Relaxed structures: I4/mmm In(001) on I4/mmm TiH2(112)

4 cells of In(001) on 3 of TiH2(112), with [110] along [1-10]; the film is strained by −1.4% and −3.4% in the plane and +5.4% along its normal. The learned potential PET-MAD placed the film on the substrate, for up to three pairs of terminations. DFT then relaxed up to 6 Å on each side of the interface, with the rest of the substrate held and the rest of the film rigid, and the same atoms of each slab alone.

The strained slab of I4/mmm In(001) alone (In20), relaxed in r2SCAN+rVV10:
20
Lattice="0 4.5169 0 -9.2189 0 0 0 0 23.04" pbc="T T F"
In -4.616 0.032 6.638
In -0.007 0.032 6.638
In -6.921 2.291 6.638
In -2.312 2.291 6.638
In -6.921 0.031 9.082
In -2.311 0.031 9.082
In -4.616 2.289 9.082
In -0.006 2.289 9.082
In -4.614 0.033 11.518
In -0.004 0.033 11.518
In -6.919 2.291 11.518
In -2.309 2.291 11.518
In -6.92 0.027 13.958
In -2.31 0.027 13.958
In -4.615 2.285 13.958
In -0.005 2.285 13.958
In -4.615 0.03 16.402
In -0.006 0.03 16.402
In -6.92 2.288 16.402
In -2.31 2.288 16.402
